Relaxed structures from a DFT study of Cu on Mo's site in free-standing monolayer 2H-MoSe2

They can include metastable forms and reference structures, such as a clean host or a free molecule. Learned potentials proposed many of the starting structures, and made any amorphous part.

A slab (CuMo80Se162, charge -1, net moment 4 μB), relaxed in r2SCAN+rVV10:
243
Lattice="29.733 0 0 -14.8665 25.7495 0 0 0 19" pbc="T T F"
Se 13.034 24.692 7.678
Se 23.126 1.908 7.845
Se 9.886 19.05 7.843
Se 13.215 19.074 7.845
Se 8.214 21.909 7.83
Se 11.5 21.88 7.795
Se 6.574 24.786 7.843
Se 9.83 24.768 7.794
Se 6.6 1.909 7.941
Se 9.905 1.909 7.911
Se 13.208 1.908 7.889
Se 16.512 1.907 7.872
Se 19.816 1.906 7.858
Se 26.473 1.924 7.86
Se -1.628 4.809 7.887
Se 1.661 4.776 7.937
Se 4.953 4.76 7.941
Se 8.253 4.765 7.92
Se 11.557 4.767 7.898
Se 14.862 4.768 7.879
Se 18.169 4.768 7.865
Se 21.478 4.77 7.859
Se 24.792 4.777 7.864
Se -3.296 7.645 7.878
Se 0.012 7.642 7.905
Se 3.309 7.633 7.914
Se 6.606 7.623 7.911
Se 9.907 7.625 7.898
Se 13.211 7.627 7.882
Se 16.517 7.629 7.87
Se 19.824 7.63 7.863
Se 23.131 7.633 7.865
Se -4.952 10.498 7.868
Se -1.646 10.498 7.88
Se 1.656 10.494 7.892
Se 4.956 10.488 7.894
Se 8.257 10.485 7.889
Se 11.56 10.487 7.879
Se 14.865 10.49 7.87
Se 18.171 10.491 7.864
Se 21.476 10.492 7.863
Se 3.301 13.348 7.88
Se 6.602 13.345 7.878
Se 9.907 13.346 7.872
Se -6.604 13.354 7.866
Se -3.301 13.355 7.871
Se 0 13.353 7.878
Se 13.214 13.35 7.865
Se 16.52 13.353 7.863
Se 19.825 13.353 7.863
Se -8.251 16.212 7.868
Se -4.951 16.213 7.871
Se -1.653 16.212 7.873
Se 1.646 16.208 7.872
Se 4.944 16.203 7.868
Se 8.247 16.2 7.862
Se 11.558 16.208 7.858
Se 14.87 16.216 7.859
Se 18.177 16.216 7.862
Se -9.894 19.072 7.878
Se -6.598 19.074 7.88
Se -3.303 19.074 7.878
Se -0.007 19.07 7.872
Se 3.288 19.065 7.863
Se 6.584 19.057 7.853
Se 16.533 19.082 7.864
Se -11.516 21.935 7.888
Se -8.242 21.939 7.906
Se -4.95 21.936 7.892
Se -1.656 21.934 7.88
Se 1.638 21.93 7.868
Se 4.929 21.923 7.853
Se 14.903 21.964 7.86
Se -9.899 24.8 7.937
Se -6.602 24.799 7.914
Se -3.305 24.797 7.894
Se -0.008 24.795 7.878
Se 3.287 24.791 7.862
Se 0 1.877 8.034
Se 3.293 1.901 7.989
Se -13.239 24.81 8.033
Mo 13.138 22.853 9.416
Mo 11.492 25.699 9.415
Mo 13.219 -0.001 9.544
Mo 16.514 -0.002 9.528
Mo 14.869 2.861 9.537
Mo 18.171 2.86 9.521
Mo 21.475 2.857 9.509
Mo 24.779 2.857 9.503
Mo -3.303 5.745 9.537
Mo 13.218 5.723 9.543
Mo 16.521 5.723 9.527
Mo 19.825 5.722 9.517
Mo 23.13 5.723 9.517
Mo -4.958 8.594 9.527
Mo -1.653 8.602 9.545
Mo 11.566 8.585 9.543
Mo 14.869 8.585 9.53
Mo 18.173 8.584 9.521
Mo 21.476 8.584 9.519
Mo -6.607 11.448 9.522
Mo 6.608 11.448 9.544
Mo 9.912 11.446 9.537
Mo 13.216 11.447 9.527
Mo 16.52 11.446 9.521
Mo 19.823 11.445 9.52
Mo -3.304 11.452 9.531
Mo 0 11.454 9.542
Mo 3.304 11.453 9.547
Mo -8.256 14.304 9.522
Mo -4.954 14.306 9.527
Mo -1.652 14.308 9.532
Mo 1.65 14.308 9.535
Mo 4.952 14.305 9.533
Mo 8.255 14.303 9.528
Mo 11.562 14.307 9.521
Mo 14.868 14.308 9.517
Mo 18.172 14.307 9.519
Mo -9.902 17.159 9.525
Mo -6.601 17.162 9.531
Mo -3.301 17.164 9.532
Mo -0.002 17.165 9.53
Mo 3.296 17.163 9.526
Mo 6.596 17.159 9.519
Mo 9.899 17.157 9.513
Mo 13.211 17.169 9.508
Mo 16.522 17.17 9.517
Mo -11.542 20.017 9.537
Mo -8.243 20.016 9.545
Mo -4.947 20.022 9.542
Mo -1.651 20.024 9.535
Mo 1.645 20.023 9.526
Mo 4.94 20.019 9.515
Mo 8.237 20.012 9.501
Mo 11.535 20.007 9.493
Mo 14.863 20.031 9.503
Mo -3.296 22.885 9.547
Mo -0.002 22.885 9.533
Mo 3.292 22.883 9.519
Mo 6.583 22.877 9.501
Mo 9.872 22.866 9.466
Mo 4.942 25.744 9.513
Mo 8.228 25.736 9.493
Mo 9.924 -0.002 9.564
Mo 1.672 2.932 9.642
Mo 4.965 2.867 9.615
Mo 8.267 2.862 9.582
Mo 11.568 2.862 9.556
Mo -1.663 2.957 9.574
Mo 3.31 5.747 9.59
Mo 6.611 5.728 9.582
Mo 9.915 5.724 9.562
Mo 0.002 5.752 9.578
Mo 1.657 8.603 9.562
Mo 4.96 8.595 9.564
Mo 8.262 8.587 9.556
Mo -13.139 22.831 9.574
Mo -9.884 22.875 9.578
Mo -6.588 22.883 9.562
Mo -11.49 25.731 9.642
Mo -8.234 25.742 9.591
Cu 0.404 0.231 9.805
Se 13.286 24.837 10.959
Se 26.43 1.846 11.133
Se 8.243 21.925 11.148
Se 11.536 21.937 11.127
Se 14.814 21.966 11.135
Se 9.9 24.771 11.128
Se 9.929 1.906 11.224
Se 13.228 1.906 11.202
Se 16.527 1.906 11.185
Se 19.828 1.902 11.17
Se 23.129 1.893 11.157
Se -1.675 4.83 11.239
Se 8.272 4.776 11.232
Se 11.575 4.772 11.21
Se 14.877 4.77 11.192
Se 18.178 4.767 11.178
Se 21.479 4.761 11.169
Se 24.775 4.754 11.173
Se -3.316 7.649 11.193
Se 6.615 7.646 11.224
Se 9.92 7.639 11.21
Se 13.224 7.635 11.195
Se 16.526 7.631 11.183
Se 19.826 7.628 11.175
Se 23.125 7.627 11.179
Se -0.007 7.667 11.219
Se 3.309 7.663 11.231
Se -4.961 10.498 11.184
Se -1.659 10.508 11.196
Se 1.65 10.513 11.209
Se 4.959 10.509 11.21
Se 8.265 10.502 11.202
Se 11.569 10.499 11.192
Se 14.872 10.496 11.183
Se 18.173 10.492 11.177
Se 21.474 10.49 11.177
Se -6.608 13.351 11.181
Se -3.306 13.356 11.188
Se -0.003 13.362 11.194
Se 3.302 13.363 11.197
Se 6.608 13.36 11.193
Se 9.914 13.36 11.185
Se 13.217 13.36 11.178
Se 16.519 13.356 11.175
Se 19.822 13.352 11.177
Se -8.255 16.205 11.184
Se -4.953 16.208 11.188
Se -1.652 16.213 11.19
Se 1.65 16.216 11.189
Se 4.951 16.215 11.184
Se 8.254 16.214 11.178
Se 11.562 16.221 11.17
Se 14.863 16.221 11.169
Se 18.167 16.213 11.175
Se -9.9 19.053 11.193
Se -6.595 19.06 11.199
Se -3.296 19.066 11.194
Se 0.001 19.07 11.189
Se 3.299 19.071 11.181
Se 6.597 19.071 11.17
Se 9.895 19.071 11.162
Se 13.204 19.084 11.157
Se 16.505 19.079 11.173
Se -11.521 21.884 11.238
Se -8.23 21.91 11.219
Se -4.936 21.922 11.209
Se -1.643 21.928 11.197
Se 1.652 21.93 11.184
Se 4.948 21.927 11.17
Se -6.575 24.783 11.231
Se -3.286 24.789 11.21
Se 0.008 24.792 11.193
Se 3.302 24.79 11.178
Se 6.597 24.784 11.161
Se 3.318 1.915 11.282
Se 6.63 1.904 11.252
Se -0.017 2.052 11.321
Se 1.657 4.84 11.269
Se 4.964 4.789 11.252
Se -13.096 24.708 11.322
Se -9.845 24.764 11.27

A slab (CuMo35Se72, charge -2, net moment 1 μB), relaxed in rev-vdW-DF2:
108
Lattice="19.8217 0 0 -9.9108 17.1661 0 0 0 19" pbc="T T F"
Se 8.183 16.167 7.661
Se 9.893 1.904 7.839
Se 13.202 1.905 7.817
Se 16.523 1.945 7.805
Se -1.639 4.789 7.845
Se 8.242 4.758 7.85
Se 11.557 4.768 7.832
Se 14.871 4.779 7.833
Se -3.299 7.637 7.833
Se 3.296 7.625 7.847
Se 6.595 7.615 7.839
Se 9.908 7.625 7.832
Se 13.217 7.63 7.83
Se -4.947 10.491 7.833
Se -1.651 10.491 7.833
Se 1.645 10.487 7.828
Se 4.944 10.483 7.816
Se 8.251 10.48 7.817
Se 11.574 10.489 7.834
Se -0.006 13.347 7.828
Se 3.293 13.345 7.806
Se 6.597 13.332 7.772
Se 9.946 13.336 7.806
Se -6.585 13.353 7.846
Se -1.66 16.208 7.847
Se 1.639 16.206 7.816
Se 4.933 16.213 7.772
Se 6.574 1.9 7.877
Se 4.932 4.743 7.877
Se 1.639 4.767 7.872
Se 0 7.631 7.852
Se -3.303 13.351 7.853
Se -4.964 16.203 7.872
Se -0.026 1.845 8.014
Se 3.246 1.874 7.969
Se -8.329 16.222 8.017
Mo 16.501 0.014 9.41
Mo 8.263 14.281 9.41
Mo 8.252 2.853 9.524
Mo 11.556 2.856 9.498
Mo 14.853 2.855 9.487
Mo 18.08 2.932 9.542
Mo -3.297 5.744 9.51
Mo 0.001 5.742 9.543
Mo 3.293 5.742 9.54
Mo 6.596 5.72 9.524
Mo 9.906 5.719 9.506
Mo 13.213 5.724 9.501
Mo -4.952 8.585 9.504
Mo -1.655 8.595 9.512
Mo 1.65 8.597 9.515
Mo 4.95 8.591 9.506
Mo 8.252 8.579 9.498
Mo 11.564 8.58 9.501
Mo -6.585 11.439 9.511
Mo -3.295 11.436 9.512
Mo 0.001 11.445 9.503
Mo 3.3 11.445 9.489
Mo 6.589 11.442 9.48
Mo 9.899 11.434 9.488
Mo 11.577 14.191 9.543
Mo -4.938 14.296 9.543
Mo -1.641 14.297 9.515
Mo 1.651 14.301 9.489
Mo 4.958 14.306 9.451
Mo -3.292 17.147 9.54
Mo 0.004 17.158 9.506
Mo 3.293 17.151 9.479
Mo 4.945 2.855 9.572
Mo 1.626 2.965 9.624
Mo -6.531 17.093 9.624
Cu 0.511 0.296 9.824
Se 8.464 16.33 10.915
Se 3.323 13.363 11.146
Se 6.626 13.383 11.122
Se 4.993 16.213 11.122
Se 3.29 1.9 11.249
Se 6.618 1.897 11.213
Se 9.919 1.899 11.179
Se 13.211 1.892 11.158
Se 16.489 1.87 11.158
Se -1.673 4.808 11.222
Se 4.951 4.783 11.213
Se 8.26 4.769 11.186
Se 11.564 4.763 11.17
Se 14.863 4.76 11.166
Se -3.308 7.641 11.183
Se 6.604 7.64 11.179
Se 9.907 7.632 11.17
Se 13.213 7.628 11.173
Se -0.006 7.661 11.193
Se 3.306 7.662 11.192
Se -4.948 10.481 11.183
Se -1.644 10.495 11.184
Se 1.658 10.508 11.177
Se 4.955 10.51 11.167
Se 8.243 10.494 11.158
Se 11.554 10.49 11.166
Se -6.584 13.312 11.222
Se -3.279 13.331 11.193
Se 0.018 13.348 11.177
Se 9.863 13.343 11.16
Se -1.623 16.199 11.193
Se 1.668 16.202 11.167
Se -0.027 2.09 11.338
Se 1.654 4.861 11.261
Se -8.115 16.097 11.339
Se -4.875 16.168 11.261

A slab (CuMo80Se162, charge -2, net moment 1 μB), relaxed in r2SCAN+rVV10:
243
Lattice="29.733 0 0 -14.8665 25.7495 0 0 0 19" pbc="T T F"
Se 13.06 24.705 7.676
Se 16.513 1.903 7.847
Se 19.818 1.902 7.837
Se 23.126 1.903 7.829
Se 26.465 1.926 7.839
Se 18.17 4.765 7.841
Se 21.481 4.768 7.837
Se 24.795 4.778 7.847
Se 16.517 7.627 7.842
Se 19.825 7.629 7.838
Se 23.133 7.633 7.841
Se -4.951 10.502 7.844
Se 14.864 10.49 7.842
Se 18.171 10.491 7.837
Se 21.478 10.493 7.838
Se 9.905 13.349 7.847
Se -6.602 13.355 7.841
Se -3.299 13.358 7.847
Se 13.212 13.353 7.841
Se 16.52 13.354 7.838
Se 19.826 13.354 7.838
Se -8.248 16.211 7.844
Se -4.948 16.214 7.847
Se -1.65 16.214 7.849
Se 1.647 16.211 7.849
Se 4.945 16.207 7.847
Se 8.246 16.204 7.842
Se 11.556 16.212 7.837
Se 14.869 16.219 7.837
Se 18.177 16.217 7.841
Se -0.004 19.071 7.849
Se 3.291 19.067 7.844
Se 6.587 19.061 7.837
Se 9.885 19.054 7.825
Se 13.211 19.076 7.829
Se 16.535 19.083 7.847
Se 1.642 21.929 7.847
Se 4.935 21.923 7.837
Se 8.22 21.912 7.816
Se 11.508 21.886 7.781
Se 14.901 21.953 7.837
Se 3.29 24.788 7.842
Se 6.578 24.783 7.825
Se 9.84 24.772 7.78
Se 6.587 1.903 7.917
Se 9.9 1.905 7.881
Se 13.208 1.905 7.861
Se -1.633 4.816 7.866
Se 1.652 4.784 7.913
Se 4.942 4.753 7.917
Se 8.246 4.761 7.89
Se 11.553 4.764 7.867
Se 14.862 4.765 7.851
Se 0.007 7.649 7.882
Se 3.304 7.636 7.887
Se 6.6 7.621 7.881
Se 9.903 7.623 7.867
Se 13.209 7.626 7.853
Se -3.297 7.652 7.853
Se -1.647 10.504 7.855
Se 1.653 10.5 7.866
Se 4.953 10.492 7.866
Se 8.253 10.486 7.861
Se 11.558 10.487 7.851
Se 6.601 13.349 7.853
Se 0.001 13.357 7.853
Se 3.3 13.353 7.856
Se -9.889 19.069 7.853
Se -6.593 19.071 7.856
Se -3.299 19.072 7.854
Se -11.515 21.928 7.868
Se -8.24 21.932 7.882
Se -4.947 21.932 7.866
Se -1.653 21.931 7.856
Se -9.899 24.789 7.913
Se -6.602 24.793 7.887
Se -3.304 24.793 7.867
Se -0.006 24.792 7.853
Se -0.008 1.874 8.046
Se 3.268 1.887 7.99
Se -13.251 24.807 8.046
Mo 13.155 22.855 9.403
Mo 11.505 25.709 9.402
Mo 11.564 2.859 9.526
Mo 14.867 2.859 9.509
Mo 18.17 2.857 9.497
Mo 21.473 2.856 9.488
Mo 24.776 2.855 9.485
Mo 9.91 5.722 9.53
Mo 13.215 5.721 9.513
Mo 16.52 5.721 9.5
Mo 19.825 5.721 9.493
Mo 23.13 5.726 9.495
Mo -3.3 5.758 9.516
Mo -4.958 8.601 9.502
Mo -1.656 8.612 9.521
Mo 1.654 8.611 9.536
Mo 4.958 8.598 9.535
Mo 8.258 8.586 9.526
Mo 11.562 8.584 9.513
Mo 14.867 8.583 9.501
Mo 18.172 8.583 9.494
Mo 21.476 8.586 9.494
Mo 6.606 11.45 9.517
Mo 9.909 11.446 9.509
Mo 13.214 11.446 9.5
Mo 16.52 11.445 9.494
Mo 19.824 11.445 9.493
Mo -6.606 11.45 9.497
Mo -3.304 11.458 9.506
Mo -0.001 11.46 9.517
Mo 3.303 11.457 9.521
Mo -8.253 14.303 9.497
Mo -4.952 14.308 9.502
Mo -1.651 14.312 9.508
Mo 1.65 14.311 9.511
Mo 4.951 14.308 9.51
Mo 8.253 14.304 9.504
Mo 11.559 14.306 9.497
Mo 14.867 14.308 9.493
Mo 18.174 14.305 9.494
Mo -9.897 17.156 9.503
Mo -6.596 17.159 9.506
Mo -3.298 17.164 9.508
Mo -0.001 17.166 9.508
Mo 3.296 17.164 9.505
Mo 6.595 17.16 9.5
Mo 9.896 17.159 9.493
Mo 13.21 17.167 9.488
Mo 16.524 17.167 9.496
Mo -11.53 20.012 9.516
Mo -8.237 20.009 9.521
Mo -4.942 20.019 9.517
Mo -1.648 20.023 9.511
Mo 1.646 20.022 9.505
Mo 4.941 20.019 9.498
Mo 8.237 20.013 9.486
Mo 11.529 20.009 9.476
Mo 14.861 20.028 9.485
Mo -6.583 22.877 9.536
Mo -3.293 22.882 9.521
Mo -0.001 22.883 9.51
Mo 3.293 22.881 9.5
Mo 6.584 22.876 9.486
Mo 9.876 22.868 9.451
Mo -4.942 25.744 9.535
Mo -1.648 25.745 9.517
Mo 1.648 25.745 9.504
Mo 4.942 25.74 9.493
Mo 8.227 25.73 9.476
Mo 4.957 2.862 9.593
Mo 8.261 2.857 9.551
Mo -1.696 2.969 9.556
Mo 1.652 2.963 9.635
Mo 6.605 5.726 9.551
Mo 0.001 5.764 9.558
Mo 3.304 5.755 9.565
Mo -13.148 22.796 9.556
Mo -9.876 22.869 9.558
Mo -11.477 25.698 9.635
Mo -8.232 25.734 9.565
Cu 0.49 0.285 9.81
Se 13.334 24.864 10.906
Se 26.422 1.847 11.123
Se 19.827 1.901 11.148
Se 23.127 1.891 11.137
Se 21.479 4.762 11.146
Se 19.826 7.628 11.149
Se 18.172 10.492 11.149
Se 16.519 13.355 11.149
Se 11.56 16.219 11.148
Se 14.864 16.22 11.146
Se 9.895 19.072 11.146
Se 13.201 19.082 11.137
Se 8.248 21.928 11.133
Se 11.545 21.942 11.11
Se 14.811 21.955 11.126
Se 6.598 24.783 11.146
Se 9.908 24.776 11.11
Se 6.625 1.9 11.224
Se 9.925 1.903 11.193
Se 13.224 1.905 11.173
Se 16.525 1.905 11.159
Se -1.677 4.838 11.222
Se 4.957 4.788 11.224
Se 8.266 4.772 11.199
Se 11.571 4.77 11.179
Se 14.874 4.769 11.163
Se 18.177 4.766 11.152
Se 24.777 4.758 11.151
Se 6.61 7.644 11.193
Se 9.916 7.636 11.179
Se 13.221 7.633 11.164
Se 16.524 7.63 11.154
Se 23.125 7.63 11.153
Se -3.317 7.658 11.172
Se -0.009 7.678 11.195
Se 3.307 7.67 11.203
Se -4.96 10.503 11.16
Se -1.658 10.515 11.174
Se 1.649 10.518 11.183
Se 4.957 10.51 11.181
Se 8.262 10.5 11.173
Se 11.567 10.497 11.163
Se 14.87 10.494 11.154
Se 21.474 10.491 11.151
Se -6.606 13.352 11.156
Se -3.305 13.36 11.164
Se -0.003 13.365 11.17
Se 3.302 13.364 11.172
Se 6.606 13.36 11.168
Se 9.912 13.358 11.159
Se 13.216 13.358 11.152
Se 19.823 13.351 11.151
Se -8.251 16.202 11.16
Se -4.949 16.208 11.164
Se -1.65 16.214 11.166
Se 1.65 16.217 11.167
Se 4.95 16.216 11.163
Se 8.253 16.214 11.157
Se 18.17 16.211 11.153
Se -9.893 19.048 11.172
Se -6.59 19.056 11.174
Se -3.294 19.065 11.171
Se 0.002 19.07 11.167
Se 3.299 19.071 11.161
Se 6.597 19.071 11.153
Se 16.509 19.078 11.151
Se -11.518 21.879 11.221
Se -8.223 21.903 11.195
Se -4.933 21.919 11.183
Se -1.642 21.927 11.172
Se 1.652 21.929 11.163
Se 4.948 21.927 11.153
Se -6.571 24.779 11.203
Se -3.286 24.788 11.182
Se 0.007 24.791 11.168
Se 3.302 24.79 11.157
Se 3.304 1.907 11.258
Se -0.02 2.087 11.324
Se 1.654 4.863 11.256
Se -13.072 24.689 11.323
Se -9.829 24.751 11.257
